Relaxed surfaces of Y2SiBe2O7 (P-421m)

Miller indices refer to the conventional cell with roughly a = 7.3 Å, c = 4.7 Å. A slab's termination, or an adsorbate's site, needn't be the most stable one. Unless it was free, the lattice is the bulk crystal's, which may come from another functional.

A (100) slab (8 Be, 28 O, 4 Si and 8 Y atoms), relaxed in r2SCAN:
48
Lattice="4.7537 0 0 0 7.2852 0 0 0 28.5962" pbc="T T F"
O 4.017 4.404 7.6
O 3.391 0.778 7.902
Y 2.661 6.026 7.96
Be 0.096 1.047 8.12
O 0.875 2.364 8.401
O 0.923 7.18 8.713
Si 0.02 3.677 8.807
O 1.056 4.789 9.469
Be 0.293 6.248 9.833
Y 2.365 1.261 9.944
O 3.772 3.162 10.022
O 3.466 6.209 9.955
O 1.003 6.75 11.257
Y 2.379 4.797 11.368
O 1.379 2.643 11.469
Be 4.552 2.676 11.471
O 3.809 1.198 11.809
Si 0.007 0.03 12.426
O 3.902 3.623 12.531
O 3.835 6.113 13.035
Be 4.576 4.65 13.498
O 1.4 4.689 13.528
O 0.923 0.637 13.631
Y 2.317 2.495 13.645
O 3.831 4.279 14.965
Y 2.437 6.138 14.951
Be 0.177 1.007 15.098
O 3.354 1.046 15.068
O 0.918 2.47 15.561
O 0.852 7.266 16.065
Si 4.747 3.672 16.17
O 0.944 4.841 16.787
Be 0.202 6.319 17.125
O 3.375 6.285 17.128
Y 2.374 1.155 17.228
O 3.751 3.107 17.339
O 1.288 2.566 18.642
O 0.982 6.804 18.574
Y 2.389 4.903 18.653
Be 4.46 2.606 18.764
O 3.698 1.147 19.127
Si 4.733 0.034 19.789
O 3.831 3.538 19.883
O 3.878 6.006 20.196
Be 4.657 4.689 20.476
Y 2.093 2.384 20.636
O 1.363 4.421 20.695
O 0.736 0.762 20.996

A (201) slab (16 Be, 56 O, 8 Si and 16 Y atoms), relaxed in r2SCAN:
96
Lattice="7.2852 0 0 0 11.9776 0 0 0 26.7241" pbc="T T F"
O 6.615 0.099 7.797
O 6.02 3.297 8.063
O 2.97 11.285 8.152
O 3.594 3.039 8.346
Be 4.682 4.059 8.32
O 4.373 8.614 8.48
Y 4.86 1.153 8.585
O 0.42 5.291 8.645
Be 6.322 10.876 8.638
Y 6.145 7.112 8.723
O 4.601 5.499 8.946
O 1.122 2.654 9.018
Si 7.238 3.771 9.009
Si 3.676 10.042 8.964
O 0.863 7.848 9.147
Y 1.147 0.386 9.241
Be 2.611 2.99 9.543
Y 2.329 6.24 9.479
O 0.153 10.379 9.514
O 4.999 10.86 9.515
Be 1.07 9.188 9.937
O 2.615 9.68 10.166
O 6.26 1.082 10.315
O 3.087 1.472 10.296
O 6.66 3.843 10.57
O 2.612 4.241 10.6
O 6.014 7.148 10.976
O 3.548 6.923 11.243
Be 6.275 2.32 11.252
Be 4.659 7.948 11.336
Y 4.746 4.892 11.399
Y 6.23 10.979 11.485
O 0.533 9.016 11.608
Si 3.638 1.517 11.833
O 1.135 6.401 11.797
O 1.069 11.783 11.872
O 4.788 2.673 11.972
Si 7.276 7.543 11.984
O 4.74 9.227 12.106
O 4.259 0.079 12.282
Y 1.138 4.103 12.345
Y 2.49 10.104 12.399
O 7.251 2.222 12.457
Be 2.598 6.803 12.526
Be 1.002 1.087 12.793
O 2.446 1.942 12.866
O 6.201 4.876 13.177
O 3.083 5.335 13.203
O 6.726 7.542 13.521
O 2.558 8.001 13.547
O 6.089 10.936 13.858
Be 4.644 11.791 13.931
Be 6.24 6.074 14.198
Y 6.133 2.774 14.325
O 3.609 10.655 14.267
O 0.617 0.821 14.442
Y 4.781 8.775 14.379
O 1.097 3.651 14.618
Si 3.634 5.335 14.74
O 1.145 10.204 14.752
O 4.712 1.094 14.852
O 4.778 6.476 14.927
Si 7.28 11.36 14.891
O 4.176 3.862 15.116
Y 2.587 1.899 15.239
Y 1.103 7.986 15.326
Be 1.016 4.93 15.388
O 7.191 5.955 15.481
Be 2.633 10.557 15.472
O 2.372 5.729 15.748
O 6.255 8.637 16.124
O 3.017 9.034 16.154
O 6.729 11.406 16.428
O 2.618 11.795 16.409
O 6.258 3.197 16.558
Be 4.713 3.69 16.787
O 1.357 2.018 17.209
O 3.795 2.499 17.21
Y 5.971 6.638 17.245
Be 6.254 9.887 17.181
Y 4.79 0.514 17.484
O 4.506 5.03 17.578
Si 3.595 9.107 17.715
O 4.764 10.224 17.706
Si 0.033 2.835 17.761
O 0.958 7.379 17.778
Y 2.502 5.765 18.001
Be 2.68 2.002 18.086
O 4.063 7.587 18.08
Y 1.218 11.725 18.139
O 0.73 4.263 18.244
Be 1.039 8.818 18.404
O 7.237 9.838 18.379
O 6.613 1.592 18.572
O 2.377 9.58 18.661
O 2.973 0.801 18.927

A (111) slab (12 Be, 42 O, 6 Si and 12 Y atoms), relaxed in r2SCAN with the first 29 atoms held:
72
Lattice="8.6989 0 0 2.5977 8.302 0 0 0 25.6726" pbc="T T F"
O 8.138 1.147 11.036
Be 8.211 2.838 10.988
O 6.575 3.273 11.036
Y 5.791 1.059 11.144
O 6.572 8.027 11.169
Be 2.774 0.593 11.66
Be 7.042 6.621 11.66
O 2.073 4.72 11.774
O 3.525 2.071 12.001
O 8.678 6.896 12.001
O 8.681 3.183 12.436
Y 3.849 6.025 12.414
O 6.208 5.949 12.82
O 4.481 8.299 12.82
Be 9.881 4.065 12.901
O 6.447 1.542 13.289
Si 3.503 2.575 13.549
Si 9.152 6.726 13.549
Y 8.806 1.241 13.573
Y 6.864 3.883 13.573
O 4.518 3.839 13.705
O 10.661 7.316 13.705
O 1.994 3.025 13.962
O 9.13 5.151 13.962
Be 5.613 0.929 14.482
O 3.977 1.364 14.529
O 8.138 7.54 14.529
Y 5.791 7.452 14.637
O 3.975 6.118 14.662
O 6.483 1.568 7.413
Y 8.21 2.837 7.917
Be 7.006 0.375 8.252
Be 5.5 2.424 8.252
O 4.778 6.708 8.39
O 8.551 0.723 8.509
O 6.294 3.794 8.509
O 2.42 4.975 8.828
Y 6.338 7.854 9.032
O 4.416 1.892 9.149
O 8.773 7.8 9.149
Be 3.699 5.915 9.158
O 9.019 3.431 9.723
Si 0.439 0.336 10.027
Si 6.1 4.47 10.027
O 1.958 0.924 10.139
O 7.115 5.743 10.139
Y 2.775 3.231 10.168
Y 9.561 5.835 10.168
O 4.549 4.833 10.325
O 2.921 7.049 10.325
O 8.113 2.766 15.18
Be 4.479 4.752 15.221
Be 2.822 7.007 15.221
O 0.99 0.169 15.467
O 6.105 5.045 15.467
O 6.024 1.23 15.932
Y 9.961 4.124 16.029
O 3.559 3.935 16.135
O 10.467 6.372 16.135
Be 7.235 2.121 16.472
O 6.544 8.006 16.821
Y 4.163 2.093 16.889
Y 8.889 7.499 16.889
Si 0.921 0.746 17.07
O 1.809 2.131 17.06
Si 6.636 4.808 17.07
O 8.223 5.241 17.06
O 8.03 0.963 17.348
O 6.368 3.225 17.348
Be 5.486 7.228 17.74
O 5.785 5.77 18.019
O 4.184 7.949 18.019

A (211) slab (16 Be, 56 O, 8 Si and 16 Y atoms), relaxed in r2SCAN with the first 38 atoms held:
96
Lattice="8.6989 0 0 3.5035 10.7922 0 0 0 25.9887" pbc="T T F"
O 9.498 5.777 11.22
Be 1.394 0.444 11.323
O 4.428 9.747 11.313
Y 3.158 6.154 11.391
O 8.59 8.359 11.647
O 3.03 0.294 11.734
Be 4.233 3.264 11.67
Y 6.244 8.476 11.721
Y 6.9 1.252 11.843
Si 6.554 4.884 11.8
Be 8.664 6.743 12.15
Be 3.227 9.085 12.059
O 0.56 1.456 12.203
Y 1.216 3.654 12.246
O 5.045 4.592 12.337
O 7.028 6.347 12.336
O 7.568 3.738 12.357
O 3.978 7.796 12.86
O 3.482 2.58 13.025
O 11.035 10.024 12.964
Si 3.503 0.957 13.144
O 5.013 0.448 13.483
O 2.526 5.217 13.503
O 9.133 6.885 13.632
O 6.9 8.714 13.907
O 7.025 1.892 14
Be 7.495 3.381 14.01
Y 9.259 9.091 14.079
O 2.489 0.504 14.335
Y 8.841 0.621 14.409
O 9.131 3.231 14.422
Be 10.334 6.201 14.357
Y 4.302 4.189 14.53
Si 3.956 7.821 14.488
Be 5.825 1.23 14.746
Be 6.066 9.681 14.837
O 6.661 4.393 14.89
Y 7.317 6.591 14.934
O 3.735 7.785 7.705
O 5.035 5.282 8.043
O 8.407 0.463 8.185
O 5.611 1.114 8.177
Si 3.905 6.385 8.434
O 7.198 6.723 8.485
O 3.502 2.687 8.604
Y 5.562 3.169 8.799
Be 7.558 8.151 8.817
Be 6.865 0.627 8.867
O 9.587 3.318 8.917
O 2.535 5.606 8.868
Si 9.018 1.764 9.083
Y 8.994 5.67 9.148
O 9.11 8.088 9.094
Y 4.3 9.377 9.065
Be 6.034 5.99 9.152
Be 2.556 3.654 9.286
O 6.587 9.247 9.35
Y 3.898 0.724 9.567
O 1.548 0.917 9.751
O 7.552 1.986 9.774
O 4.768 6.87 9.887
O 6.661 4.862 10.14
O 9.741 10.429 10.185
Si 9.638 8.814 10.446
O 5.093 2.261 10.83
O 2.95 3.929 10.825
O 11.146 8.286 10.758
O 5.021 6.686 14.873
O 11.136 7.548 14.949
O 4.41 9.319 14.968
O 10.13 10.759 15.538
O 4.957 2.219 15.552
O 9.594 5.527 15.66
Si 9.648 3.908 15.857
O 2.442 3.333 15.986
O 8.659 8.257 16.1
O 6.453 9.764 16.419
O 4.35 4.942 16.573
O 0.813 0.881 16.685
Be 5.059 6.341 16.687
Be 7.877 9.356 16.802
Y 3.377 1.513 16.859
O 8.579 3.393 16.979
O 6.578 6.063 16.991
Y 6.187 3.814 17.11
Be 8.491 1.88 17.238
Y 10.599 7.037 17.22
Si 10.062 10.771 17.212
O 4.108 7.481 17.253
Y 4.462 9.498 17.359
O 8.492 10.573 17.584
O 7.08 1.456 17.68
Be 3.346 4.319 17.662
O 10.985 9.544 17.738
O 4.14 3.007 18.131
O 2.253 5.268 18.146
